Relaxed structures: WNi2

The outermost plane of Ni on both faces of a (110) film of WNi2 was replaced by Fe, Co or Pd. The film has 15 atoms in its cell. They relaxed, at the in-plane lattice that an earlier step gave it.

A (110) film of WNi2, about 11 Å thick ({111} on the underlying cubic axes), relaxed in PBEsol:
15
Lattice="4.4181 0 0 -2.1747 3.8458 0 0 0 21.4808" pbc="T T F"
Ni 3.639 1.23 6.551
W 1.48 2.537 6.557
Ni -0.72 3.773 6.551
W 0.687 1.178 8.587
Ni 2.908 2.453 8.629
Ni 0.704 3.739 8.629
Ni 2.142 1.107 10.74
Ni -0.091 2.41 10.74
W 2.147 3.681 10.74
Ni 3.561 1.063 12.852
W 1.364 2.338 12.894
Ni -0.827 3.623 12.852
W 0.571 0.979 14.924
Ni 2.83 2.286 14.93
Ni 0.597 3.589 14.93

A (110) film of WNi2, about 11 Å thick ({111} on the underlying cubic axes), relaxed in r2SCAN:
15
Lattice="4.4181 0 0 -2.1747 3.8458 0 0 0 21.4808" pbc="T T F"
Ni 3.64 1.233 6.533
W 1.482 2.541 6.537
Ni -0.718 3.775 6.533
W 0.69 1.183 8.575
Ni 2.913 2.456 8.62
Ni 0.704 3.744 8.62
Ni 2.144 1.106 10.74
Ni -0.093 2.411 10.74
W 2.147 3.681 10.74
Ni 3.556 1.06 12.861
W 1.361 2.333 12.906
Ni -0.828 3.618 12.861
W 0.569 0.975 14.944
Ni 2.83 2.283 14.948
Ni 0.594 3.587 14.948

A (110) film of WNi2, about 11 Å thick ({111} on the underlying cubic axes), with Fe for the outermost Ni, spin-polarized, relaxed in PBEsol:
15
Lattice="4.4181 0 0 -2.1747 3.8458 0 0 0 21.3803" pbc="T T F"
Fe 3.619 1.218 6.5
W 1.484 2.544 6.454
Fe -0.721 3.749 6.5
W 0.683 1.17 8.522
Ni 2.902 2.44 8.579
Ni 0.695 3.727 8.579
Ni 2.143 1.106 10.69
Ni -0.092 2.41 10.69
W 2.147 3.681 10.69
Ni 3.567 1.076 12.802
Ni -0.819 3.635 12.802
W 1.369 2.346 12.858
W 0.567 0.972 14.927
Fe 2.851 2.298 14.881
Fe 0.597 3.613 14.881

A (110) film of WNi2, about 11 Å thick ({111} on the underlying cubic axes), with Fe for the outermost Ni, spin-polarized, relaxed in r2SCAN (doubtful):
15
Lattice="4.4181 0 0 -2.1747 3.8458 0 0 0 21.3803" pbc="T T F"
Fe 3.628 1.223 6.376
Fe -0.721 3.76 6.376
W 1.477 2.532 6.459
W 0.681 1.168 8.519
Ni 2.91 2.434 8.58
Ni 0.686 3.731 8.58
Ni 2.139 1.108 10.69
Ni -0.088 2.408 10.69
W 2.147 3.681 10.69
Ni 3.559 1.083 12.8
Ni -0.809 3.631 12.8
W 1.37 2.348 12.861
W 0.574 0.984 14.921
Fe 2.841 2.293 15.004
Fe 0.598 3.602 15.004

A (110) film of WNi2, about 11 Å thick ({111} on the underlying cubic axes), with Co for the outermost Ni, spin-polarized, relaxed in PBEsol:
15
Lattice="4.4181 0 0 -2.1747 3.8458 0 0 0 21.3803" pbc="T T F"
W 1.512 2.592 6.478
Co 3.643 1.247 6.554
Co -0.707 3.785 6.554
W 0.67 1.149 8.513
Ni 2.887 2.425 8.58
Ni 0.69 3.707 8.58
Ni 2.142 1.107 10.69
Ni -0.091 2.409 10.69
W 2.147 3.681 10.69
Ni 3.582 1.091 12.801
Ni -0.814 3.655 12.801
W 1.381 2.367 12.867
Co 2.826 2.269 14.826
Co 0.584 3.577 14.826
W 0.539 0.924 14.902

A (110) film of WNi2, about 11 Å thick ({111} on the underlying cubic axes), with Co for the outermost Ni, spin-polarized, relaxed in r2SCAN (doubtful):
15
Lattice="4.4181 0 0 -2.1747 3.8458 0 0 0 21.3803" pbc="T T F"
Co 3.612 1.216 6.469
W 1.482 2.54 6.465
Co -0.72 3.742 6.469
W 0.693 1.187 8.514
Ni 2.917 2.456 8.569
Ni 0.702 3.748 8.569
Ni 2.141 1.108 10.69
Ni -0.09 2.409 10.69
W 2.147 3.681 10.69
Ni 3.552 1.06 12.812
Ni -0.826 3.614 12.812
W 1.358 2.329 12.867
W 0.57 0.976 14.915
Co 2.858 2.301 14.912
Co 0.596 3.62 14.912

A (110) film of WNi2, about 11 Å thick ({111} on the underlying cubic axes), with Pd for the outermost Ni, relaxed in PBEsol:
15
Lattice="4.4181 0 0 -2.1747 3.8458 0 0 0 21.3803" pbc="T T F"
Pd 3.658 1.24 6.271
Pd -0.721 3.794 6.271
W 1.477 2.531 6.502
W 0.688 1.179 8.549
Ni 2.903 2.444 8.578
Ni 0.698 3.729 8.578
Ni 2.141 1.108 10.69
Ni -0.09 2.409 10.69
W 2.147 3.681 10.69
Ni 3.567 1.073 12.802
W 1.363 2.337 12.831
Ni -0.822 3.633 12.802
W 0.574 0.985 14.879
Pd 2.812 2.276 15.11
Pd 0.598 3.568 15.11

A (110) film of WNi2, about 11 Å thick ({111} on the underlying cubic axes), with Pd for the outermost Ni, relaxed in r2SCAN:
15
Lattice="4.4181 0 0 -2.1747 3.8458 0 0 0 21.3803" pbc="T T F"
Pd 3.668 1.259 6.216
Pd -0.71 3.813 6.216
W 1.488 2.55 6.501
W 0.689 1.181 8.531
Ni 2.909 2.445 8.572
Ni 0.696 3.736 8.572
Ni 2.14 1.108 10.69
Ni -0.089 2.408 10.69
W 2.147 3.681 10.69
Ni 3.56 1.071 12.808
W 1.362 2.335 12.849
Ni -0.82 3.626 12.808
W 0.564 0.966 14.879
Pd 2.801 2.257 15.164
Pd 0.586 3.549 15.164
